Relaxed structures from a DFT study of H at the (21-31) twin boundary in hcp Ru

They can include metastable forms and reference structures, such as a clean host or a free molecule. Learned potentials proposed many of the starting structures, and made any amorphous part.

A slab (HRu168, net moment 9 μB), relaxed in r2SCAN with the first 24 atoms held:
169
Lattice="8.6692 6.1701 0 -6.474 6.1701 0 0 0 36.56" pbc="T T F"
Ru -3.426 5.297 16.71
Ru 1.621 5.297 16.71
Ru 6.669 5.297 16.71
Ru -2.357 2.965 16.772
Ru 2.691 2.965 16.772
Ru 1.265 9.135 16.772
Ru 0.242 3.263 17.549
Ru -1.184 9.433 17.549
Ru 3.864 9.433 17.549
Ru -5.107 6.9 17.895
Ru -0.059 6.9 17.895
Ru 4.989 6.9 17.895
Ru -2.416 6.271 18.692
Ru 2.632 6.271 18.692
Ru 7.679 6.271 18.692
Ru -1.924 2.556 19.03
Ru 3.123 2.556 19.03
Ru 1.697 8.726 19.03
Ru -0.541 4.71 19.712
Ru 4.506 4.71 19.712
Ru 3.08 10.88 19.712
Ru 0.541 2.297 19.809
Ru -0.885 8.467 19.809
Ru 4.162 8.467 19.809
Ru -5.607 5.982 6.496
Ru -0.559 5.982 6.496
Ru 4.488 5.982 6.496
Ru 0.576 3.576 6.623
Ru -0.851 9.746 6.623
Ru 4.197 9.746 6.623
Ru -1.929 3.941 7.255
Ru 3.119 3.941 7.255
Ru 1.692 10.111 7.255
Ru -0.891 1.531 7.42
Ru -2.317 7.701 7.42
Ru 2.73 7.701 7.42
Ru 1.646 1.753 8.11
Ru 0.22 7.923 8.11
Ru 5.268 7.923 8.11
Ru -3.785 5.565 8.198
Ru 1.263 5.565 8.198
Ru 6.31 5.565 8.198
Ru -1.262 5.819 8.943
Ru 3.785 5.819 8.943
Ru 2.359 11.989 8.943
Ru -0.165 3.411 9.081
Ru -1.591 9.581 9.081
Ru 3.457 9.581 9.081
Ru -2.7 3.725 9.814
Ru 2.347 3.725 9.815
Ru 0.921 9.895 9.815
Ru -3.04 7.487 9.978
Ru 2.008 7.487 9.978
Ru 7.055 7.487 9.978
Ru 0.909 1.616 10.702
Ru -0.517 7.786 10.702
Ru 4.53 7.786 10.702
Ru -4.491 5.386 10.828
Ru 0.556 5.386 10.828
Ru 5.604 5.386 10.828
Ru -1.967 5.671 11.558
Ru 3.081 5.671 11.558
Ru 1.655 11.841 11.558
Ru -0.89 3.261 11.707
Ru 4.158 3.261 11.707
Ru 2.732 9.431 11.707
Ru -3.419 3.568 12.402
Ru 1.629 3.568 12.402
Ru 0.202 9.739 12.402
Ru -3.765 7.316 12.571
Ru 1.283 7.316 12.571
Ru 6.331 7.316 12.571
Ru 0.184 1.429 13.315
Ru -1.242 7.599 13.315
Ru 3.806 7.599 13.315
Ru -5.232 5.206 13.444
Ru -0.185 5.205 13.444
Ru 4.863 5.205 13.444
Ru -2.7 5.505 14.168
Ru 2.348 5.505 14.168
Ru 7.395 5.505 14.168
Ru -1.617 3.084 14.281
Ru 3.431 3.084 14.281
Ru 2.004 9.254 14.281
Ru 0.882 3.382 14.972
Ru -0.545 9.553 14.972
Ru 4.503 9.553 14.972
Ru -4.456 7.173 15.223
Ru 0.591 7.173 15.223
Ru 5.639 7.173 15.223
Ru -0.496 1.285 15.956
Ru -0.884 5.07 16.049
Ru 4.163 5.07 16.049
Ru -1.922 7.455 15.956
Ru 3.125 7.455 15.956
Ru 2.737 11.24 16.049
Ru -3.024 4.407 20.519
Ru 2.024 4.407 20.518
Ru 0.597 10.577 20.518
Ru -4.125 6.786 20.628
Ru 0.923 6.786 20.627
Ru 5.97 6.786 20.627
Ru -0.169 0.355 21.378
Ru -1.596 6.525 21.377
Ru 3.452 6.526 21.377
Ru -1.253 2.749 21.594
Ru 3.795 2.749 21.593
Ru 2.368 8.919 21.593
Ru 1.266 2.454 22.279
Ru -0.16 8.624 22.278
Ru 4.888 8.624 22.278
Ru -4.869 4.863 22.371
Ru 0.178 4.862 22.369
Ru 5.226 4.862 22.37
Ru -2.345 4.566 23.112
Ru 2.701 4.566 23.112
Ru 1.276 10.736 23.111
Ru -3.411 6.968 23.261
Ru 1.636 6.968 23.26
Ru 6.684 6.968 23.261
Ru 0.538 0.505 23.982
Ru -0.888 6.674 23.982
Ru 4.16 6.675 23.981
Ru -0.537 2.925 24.152
Ru -1.965 9.095 24.153
Ru 3.083 9.096 24.151
Ru 1.989 2.623 24.864
Ru 0.563 8.793 24.86
Ru 5.611 8.793 24.859
Ru -4.137 5.03 24.993
Ru 0.911 5.031 24.993
Ru 5.958 5.031 24.991
Ru -1.612 4.742 25.733
Ru 3.433 4.741 25.732
Ru 2.009 10.912 25.731
Ru -2.684 7.148 25.864
Ru 2.366 7.145 25.859
Ru 7.416 7.147 25.865
Ru -5.202 6.841 26.582
Ru -0.159 6.845 26.58
Ru 4.888 6.847 26.578
Ru -1.25 9.254 26.748
Ru 3.801 9.259 26.745
Ru 0.18 3.088 26.754
Ru -2.331 2.771 27.476
Ru 2.711 2.769 27.492
Ru 1.287 8.943 27.48
Ru -3.433 5.182 27.621
Ru 1.616 5.18 27.613
Ru 6.667 5.182 27.614
Ru -0.526 1.111 28.444
Ru -0.903 4.919 28.356
Ru 4.153 4.928 28.35
Ru -1.946 7.279 28.442
Ru 3.096 7.283 28.441
Ru 2.717 11.094 28.357
Ru 0.571 7.06 29.143
Ru 5.606 7.051 29.139
Ru -4.491 7.052 29.157
Ru 0.943 3.313 29.325
Ru -0.48 9.483 29.312
Ru 4.566 9.46 29.298
Ru -1.612 2.929 29.939
Ru 3.497 2.919 29.932
Ru 2.026 9.107 29.941
Ru -2.701 5.324 30.072
Ru 7.375 5.34 30.062
Ru 2.351 5.391 30.059
H 1.926 2.195 30.576

A slab (HRu167, net moment 2.3 μB), relaxed in r2SCAN with the first 24 atoms held:
168
Lattice="8.6692 6.1701 0 -6.474 6.1701 0 0 0 36.56" pbc="T T F"
Ru -3.426 5.297 16.71
Ru 1.621 5.297 16.71
Ru 6.669 5.297 16.71
Ru -2.357 2.965 16.772
Ru 2.691 2.965 16.772
Ru 1.265 9.135 16.772
Ru 0.242 3.263 17.549
Ru -1.184 9.433 17.549
Ru 3.864 9.433 17.549
Ru -5.107 6.9 17.895
Ru -0.059 6.9 17.895
Ru 4.989 6.9 17.895
Ru -2.416 6.271 18.692
Ru 2.632 6.271 18.692
Ru 7.679 6.271 18.692
Ru -1.924 2.556 19.03
Ru 3.123 2.556 19.03
Ru 1.697 8.726 19.03
Ru -0.541 4.71 19.712
Ru 4.506 4.71 19.712
Ru 3.08 10.88 19.712
Ru 0.541 2.297 19.809
Ru -0.885 8.467 19.809
Ru 4.162 8.467 19.809
Ru -5.609 5.988 6.494
Ru -0.56 5.984 6.496
Ru 4.49 5.985 6.494
Ru 0.568 3.568 6.617
Ru -0.845 9.748 6.623
Ru 4.199 9.741 6.618
Ru -1.928 3.945 7.256
Ru 3.121 3.941 7.256
Ru 1.695 10.115 7.254
Ru -0.901 1.529 7.424
Ru -2.318 7.7 7.419
Ru 2.723 7.699 7.422
Ru 1.646 1.754 8.111
Ru 0.218 7.919 8.11
Ru 5.265 7.921 8.114
Ru -3.785 5.567 8.197
Ru 1.265 5.562 8.196
Ru 6.312 5.564 8.198
Ru -1.262 5.819 8.944
Ru 3.786 5.819 8.942
Ru 2.359 11.989 8.943
Ru -0.166 3.413 9.081
Ru -1.591 9.58 9.081
Ru 3.456 9.583 9.081
Ru -2.702 3.725 9.814
Ru 2.347 3.725 9.814
Ru 0.921 9.895 9.815
Ru -3.04 7.487 9.978
Ru 2.008 7.486 9.977
Ru 7.056 7.486 9.978
Ru 0.91 1.617 10.701
Ru -0.517 7.786 10.703
Ru 4.53 7.786 10.702
Ru -4.491 5.386 10.828
Ru 0.556 5.385 10.828
Ru 5.604 5.386 10.828
Ru -1.967 5.671 11.559
Ru 3.081 5.671 11.559
Ru 1.655 11.841 11.559
Ru -0.889 3.261 11.706
Ru 4.158 3.261 11.706
Ru 2.732 9.43 11.706
Ru -3.419 3.569 12.402
Ru 1.629 3.568 12.402
Ru 0.203 9.738 12.401
Ru -3.765 7.316 12.571
Ru 1.283 7.316 12.572
Ru 6.33 7.316 12.572
Ru 0.184 1.429 13.315
Ru -1.242 7.599 13.315
Ru 3.806 7.599 13.315
Ru -5.232 5.206 13.444
Ru -0.184 5.205 13.444
Ru 4.863 5.205 13.444
Ru -2.7 5.505 14.167
Ru 2.348 5.504 14.168
Ru 7.396 5.505 14.168
Ru -1.617 3.084 14.281
Ru 3.431 3.084 14.281
Ru 2.005 9.254 14.281
Ru 0.882 3.383 14.972
Ru -0.545 9.553 14.972
Ru 4.503 9.553 14.972
Ru -4.456 7.173 15.223
Ru 0.592 7.173 15.223
Ru 5.64 7.173 15.223
Ru -0.496 1.285 15.956
Ru -0.884 5.07 16.049
Ru 4.163 5.07 16.049
Ru -1.922 7.455 15.957
Ru 3.125 7.455 15.956
Ru 2.737 11.24 16.049
Ru -3.024 4.407 20.519
Ru 2.024 4.407 20.521
Ru 0.597 10.577 20.518
Ru -4.125 6.787 20.628
Ru 0.923 6.786 20.631
Ru 5.97 6.785 20.627
Ru -0.17 0.355 21.376
Ru -1.595 6.525 21.378
Ru 3.453 6.525 21.377
Ru 3.794 2.748 21.594
Ru -1.253 2.751 21.595
Ru 2.367 8.918 21.594
Ru 1.266 2.455 22.278
Ru -0.159 8.624 22.278
Ru 4.887 8.624 22.276
Ru -4.87 4.861 22.372
Ru 0.179 4.861 22.374
Ru 5.225 4.862 22.368
Ru -2.345 4.567 23.113
Ru 2.699 4.565 23.117
Ru 1.275 10.737 23.109
Ru -3.41 6.969 23.259
Ru 1.635 6.969 23.261
Ru 6.685 6.969 23.261
Ru 0.538 0.505 23.979
Ru -0.885 6.673 23.985
Ru 4.158 6.673 23.978
Ru -0.54 2.928 24.144
Ru 3.082 9.095 24.149
Ru -1.964 9.095 24.152
Ru 1.99 2.625 24.858
Ru 0.563 8.792 24.86
Ru 5.609 8.794 24.864
Ru -4.14 5.029 24.99
Ru 0.915 5.034 25.023
Ru 5.959 5.032 24.99
Ru -1.615 4.744 25.726
Ru 3.435 4.745 25.738
Ru 2.012 10.908 25.73
Ru -2.682 7.146 25.861
Ru 2.373 7.138 25.874
Ru 7.413 7.144 25.865
Ru -5.2 6.846 26.576
Ru 4.893 6.846 26.565
Ru -0.164 6.855 26.603
Ru 0.175 3.087 26.737
Ru 3.789 9.242 26.757
Ru -1.254 9.258 26.75
Ru -2.339 2.78 27.476
Ru 2.703 2.781 27.476
Ru 1.275 8.943 27.476
Ru -3.424 5.179 27.606
Ru 1.619 5.177 27.624
Ru 6.663 5.189 27.604
Ru 2.707 11.105 28.35
Ru -0.885 4.912 28.36
Ru 4.143 4.9 28.353
Ru 3.102 7.264 28.435
Ru -0.497 1.146 28.457
Ru -1.962 7.292 28.452
Ru -4.477 7.009 29.131
Ru 0.559 7.073 29.124
Ru 5.594 7.055 29.117
Ru 0.92 3.246 29.305
Ru -0.484 9.507 29.306
Ru 4.566 9.469 29.299
Ru 3.5 2.917 29.893
Ru 2.032 9.129 29.915
Ru -1.641 2.918 29.957
Ru -2.714 5.342 30.061
Ru 7.363 5.369 30.063
H 1.969 3.037 30.781

A slab (HRu168, net moment 3 μB), relaxed in r2SCAN with the first 24 atoms held:
169
Lattice="8.6692 6.1701 0 -6.474 6.1701 0 0 0 36.56" pbc="T T F"
Ru -3.426 5.297 16.71
Ru 1.621 5.297 16.71
Ru 6.669 5.297 16.71
Ru -2.357 2.965 16.772
Ru 2.691 2.965 16.772
Ru 1.265 9.135 16.772
Ru 0.242 3.263 17.549
Ru -1.184 9.433 17.549
Ru 3.864 9.433 17.549
Ru -5.107 6.9 17.895
Ru -0.059 6.9 17.895
Ru 4.989 6.9 17.895
Ru -2.416 6.271 18.692
Ru 2.632 6.271 18.692
Ru 7.679 6.271 18.692
Ru -1.924 2.556 19.03
Ru 3.123 2.556 19.03
Ru 1.697 8.726 19.03
Ru -0.541 4.71 19.712
Ru 4.506 4.71 19.712
Ru 3.08 10.88 19.712
Ru 0.541 2.297 19.809
Ru -0.885 8.467 19.809
Ru 4.162 8.467 19.809
Ru -5.609 5.988 6.494
Ru -0.56 5.984 6.496
Ru 4.49 5.985 6.494
Ru 0.569 3.568 6.617
Ru -0.845 9.749 6.622
Ru 4.199 9.742 6.618
Ru -1.928 3.945 7.256
Ru 3.121 3.941 7.257
Ru 1.694 10.115 7.255
Ru -0.9 1.529 7.425
Ru -2.318 7.7 7.419
Ru 2.724 7.699 7.423
Ru 1.646 1.754 8.111
Ru 0.219 7.92 8.11
Ru 5.266 7.922 8.114
Ru -3.785 5.567 8.197
Ru 1.265 5.563 8.196
Ru 6.312 5.565 8.198
Ru -1.262 5.82 8.944
Ru 3.786 5.819 8.943
Ru 2.359 11.989 8.943
Ru -0.166 3.413 9.081
Ru -1.59 9.58 9.081
Ru 3.457 9.583 9.081
Ru -2.702 3.725 9.814
Ru 2.347 3.725 9.814
Ru 0.921 9.895 9.815
Ru -3.04 7.487 9.978
Ru 2.008 7.486 9.977
Ru 7.056 7.487 9.978
Ru 0.91 1.617 10.701
Ru -0.517 7.786 10.703
Ru 4.53 7.786 10.702
Ru -4.491 5.386 10.828
Ru 0.556 5.385 10.828
Ru 5.605 5.386 10.828
Ru -1.966 5.671 11.559
Ru 3.081 5.671 11.559
Ru 1.655 11.841 11.559
Ru -0.889 3.261 11.706
Ru 4.158 3.261 11.706
Ru 2.732 9.43 11.706
Ru -3.419 3.569 12.402
Ru 1.629 3.568 12.402
Ru 0.203 9.738 12.401
Ru -3.765 7.316 12.571
Ru 1.283 7.316 12.572
Ru 6.33 7.316 12.572
Ru 0.184 1.429 13.315
Ru -1.242 7.599 13.315
Ru 3.806 7.599 13.315
Ru -5.232 5.206 13.444
Ru -0.184 5.205 13.444
Ru 4.863 5.206 13.444
Ru -2.7 5.505 14.167
Ru 2.348 5.505 14.168
Ru 7.395 5.505 14.167
Ru -1.617 3.084 14.281
Ru 3.431 3.084 14.281
Ru 2.005 9.255 14.281
Ru 0.882 3.383 14.972
Ru -0.544 9.553 14.972
Ru 4.503 9.553 14.972
Ru -4.456 7.173 15.223
Ru 0.592 7.173 15.223
Ru 5.639 7.173 15.223
Ru -0.496 1.285 15.956
Ru -0.884 5.07 16.049
Ru 4.164 5.069 16.049
Ru -1.922 7.455 15.956
Ru 3.125 7.455 15.956
Ru 2.737 11.24 16.049
Ru -3.024 4.407 20.518
Ru 2.023 4.407 20.518
Ru 0.597 10.577 20.519
Ru -4.125 6.785 20.627
Ru 0.923 6.785 20.627
Ru 5.971 6.786 20.627
Ru -0.169 0.355 21.377
Ru -1.596 6.525 21.377
Ru 3.453 6.525 21.378
Ru -1.253 2.75 21.593
Ru 3.794 2.749 21.592
Ru 2.369 8.919 21.595
Ru 1.266 2.454 22.278
Ru -0.16 8.624 22.278
Ru 4.889 8.624 22.279
Ru -4.869 4.861 22.37
Ru 0.179 4.862 22.371
Ru 5.226 4.863 22.371
Ru -2.346 4.566 23.113
Ru 2.702 4.566 23.111
Ru 1.276 10.736 23.112
Ru -3.411 6.968 23.261
Ru 1.637 6.968 23.261
Ru 6.685 6.968 23.261
Ru 0.539 0.504 23.982
Ru -0.888 6.673 23.982
Ru 4.16 6.675 23.982
Ru 3.083 9.094 24.148
Ru -0.537 2.925 24.154
Ru -1.964 9.096 24.152
Ru 1.99 2.622 24.862
Ru 0.565 8.793 24.859
Ru 5.612 8.794 24.864
Ru -4.136 5.029 24.995
Ru 0.911 5.03 24.991
Ru 5.958 5.031 24.991
Ru -1.614 4.741 25.733
Ru 3.433 4.744 25.73
Ru 2.011 10.91 25.731
Ru -2.682 7.144 25.861
Ru 2.368 7.147 25.866
Ru 7.415 7.146 25.861
Ru -5.204 6.843 26.581
Ru -0.158 6.845 26.579
Ru 4.893 6.848 26.584
Ru 0.175 3.084 26.749
Ru -1.246 9.262 26.741
Ru 3.805 9.261 26.756
Ru -2.332 2.76 27.49
Ru 2.718 2.772 27.477
Ru 1.288 8.942 27.479
Ru -3.434 5.177 27.628
Ru 1.617 5.179 27.616
Ru 6.668 5.178 27.617
Ru -0.519 1.102 28.439
Ru -0.9 4.924 28.36
Ru 4.143 4.927 28.358
Ru -1.951 7.281 28.441
Ru 2.718 11.086 28.362
Ru 3.103 7.288 28.454
Ru 0.552 7.05 29.136
Ru 5.611 7.047 29.139
Ru -4.487 7.064 29.136
Ru 0.952 3.303 29.306
Ru 4.56 9.443 29.314
Ru -0.481 9.468 29.297
Ru -1.556 2.937 29.937
Ru 3.452 2.934 29.944
Ru 1.997 9.094 29.95
Ru 2.33 5.348 30.066
Ru 7.372 5.345 30.065
Ru -2.693 5.4 30.067
H -2.987 3.634 30.854

A slab (HRu168, net moment 2.4 μB), relaxed in r2SCAN with the first 24 atoms held:
169
Lattice="8.6692 6.1701 0 -6.474 6.1701 0 0 0 36.56" pbc="T T F"
Ru -3.426 5.297 16.71
Ru 1.621 5.297 16.71
Ru 6.669 5.297 16.71
Ru -2.357 2.965 16.772
Ru 2.691 2.965 16.772
Ru 1.265 9.135 16.772
Ru 0.242 3.263 17.549
Ru -1.184 9.433 17.549
Ru 3.864 9.433 17.549
Ru -5.107 6.9 17.895
Ru -0.059 6.9 17.895
Ru 4.989 6.9 17.895
Ru -2.416 6.271 18.692
Ru 2.632 6.271 18.692
Ru 7.679 6.271 18.692
Ru -1.924 2.556 19.03
Ru 3.123 2.556 19.03
Ru 1.697 8.726 19.03
Ru -0.541 4.71 19.712
Ru 4.506 4.71 19.712
Ru 3.08 10.88 19.712
Ru 0.541 2.297 19.809
Ru -0.885 8.467 19.809
Ru 4.162 8.467 19.809
Ru -5.609 5.988 6.494
Ru -0.56 5.984 6.496
Ru 4.49 5.985 6.494
Ru 0.568 3.568 6.617
Ru -0.845 9.749 6.622
Ru 4.199 9.741 6.617
Ru -1.928 3.945 7.256
Ru 3.121 3.941 7.257
Ru 1.694 10.115 7.255
Ru -0.9 1.529 7.425
Ru -2.318 7.7 7.419
Ru 2.724 7.699 7.423
Ru 1.646 1.754 8.111
Ru 0.219 7.919 8.11
Ru 5.266 7.922 8.114
Ru -3.785 5.567 8.197
Ru 1.265 5.562 8.196
Ru 6.312 5.565 8.198
Ru -1.263 5.82 8.944
Ru 3.785 5.819 8.942
Ru 2.359 11.989 8.943
Ru -0.166 3.413 9.081
Ru -1.591 9.58 9.081
Ru 3.456 9.583 9.081
Ru -2.702 3.725 9.814
Ru 2.347 3.725 9.814
Ru 0.921 9.894 9.815
Ru -3.04 7.487 9.978
Ru 2.008 7.486 9.977
Ru 7.056 7.486 9.979
Ru 0.91 1.617 10.701
Ru -0.517 7.786 10.703
Ru 4.53 7.786 10.702
Ru -4.491 5.386 10.828
Ru 0.556 5.385 10.828
Ru 5.604 5.386 10.828
Ru -1.967 5.671 11.559
Ru 3.081 5.671 11.559
Ru 1.655 11.841 11.559
Ru -0.889 3.261 11.706
Ru 4.158 3.261 11.706
Ru 2.732 9.43 11.706
Ru -3.419 3.569 12.402
Ru 1.629 3.568 12.402
Ru 0.203 9.738 12.401
Ru -3.765 7.316 12.571
Ru 1.283 7.316 12.572
Ru 6.33 7.316 12.572
Ru 0.184 1.429 13.315
Ru -1.242 7.599 13.315
Ru 3.805 7.599 13.315
Ru -5.232 5.206 13.444
Ru -0.184 5.205 13.444
Ru 4.863 5.206 13.444
Ru -2.7 5.505 14.167
Ru 2.348 5.504 14.168
Ru 7.395 5.505 14.167
Ru -1.617 3.084 14.281
Ru 3.431 3.084 14.281
Ru 2.005 9.255 14.281
Ru 0.881 3.383 14.972
Ru -0.545 9.553 14.972
Ru 4.503 9.553 14.971
Ru -4.456 7.173 15.223
Ru 0.591 7.173 15.223
Ru 5.639 7.173 15.223
Ru -0.496 1.285 15.956
Ru -0.885 5.07 16.049
Ru 4.163 5.07 16.049
Ru -1.922 7.455 15.956
Ru 3.125 7.455 15.956
Ru 2.737 11.24 16.049
Ru -3.024 4.407 20.518
Ru 2.024 4.407 20.518
Ru 0.597 10.577 20.518
Ru -4.124 6.786 20.627
Ru 0.923 6.786 20.627
Ru 5.971 6.786 20.627
Ru -0.169 0.356 21.378
Ru -1.595 6.525 21.377
Ru 3.453 6.525 21.379
Ru -1.253 2.749 21.593
Ru 3.795 2.749 21.593
Ru 2.369 8.92 21.593
Ru 1.266 2.454 22.279
Ru -0.16 8.624 22.279
Ru 4.888 8.624 22.277
Ru -4.868 4.863 22.371
Ru 0.179 4.862 22.37
Ru 5.227 4.862 22.371
Ru -2.345 4.565 23.113
Ru 2.702 4.566 23.111
Ru 1.276 10.736 23.111
Ru -3.411 6.968 23.261
Ru 1.637 6.968 23.261
Ru 6.684 6.968 23.26
Ru 0.538 0.504 23.983
Ru -0.888 6.674 23.981
Ru 4.16 6.673 23.978
Ru -0.538 2.925 24.154
Ru -1.964 9.096 24.153
Ru 3.085 9.096 24.152
Ru 1.989 2.623 24.861
Ru 0.564 8.793 24.861
Ru 5.614 8.792 24.863
Ru -4.137 5.031 24.991
Ru 0.91 5.031 24.991
Ru 5.959 5.03 24.991
Ru -1.612 4.74 25.733
Ru 3.437 4.743 25.732
Ru 2.008 10.91 25.731
Ru -2.68 7.145 25.862
Ru 2.367 7.148 25.861
Ru 7.41 7.145 25.864
Ru -5.205 6.844 26.583
Ru -0.156 6.848 26.579
Ru 4.89 6.842 26.582
Ru 0.179 3.084 26.75
Ru -1.247 9.257 26.748
Ru 3.8 9.257 26.747
Ru -2.331 2.767 27.485
Ru 2.715 2.774 27.479
Ru 1.288 8.944 27.481
Ru -3.427 5.178 27.615
Ru 1.615 5.18 27.614
Ru 6.665 5.187 27.632
Ru 2.73 11.089 28.347
Ru -0.518 1.105 28.436
Ru -0.899 4.919 28.371
Ru 4.139 4.922 28.356
Ru -1.946 7.28 28.444
Ru 3.102 7.288 28.44
Ru -4.491 7.059 29.136
Ru 0.559 7.057 29.138
Ru 5.586 7.066 29.165
Ru 0.96 3.307 29.306
Ru -0.473 9.466 29.301
Ru 4.575 9.479 29.302
Ru -1.582 2.937 29.946
Ru 3.458 2.926 29.942
Ru 2.016 9.101 29.954
Ru 7.41 5.305 30.064
Ru -2.732 5.35 30.066
Ru 2.326 5.354 30.065
H 6.635 6.869 30.644
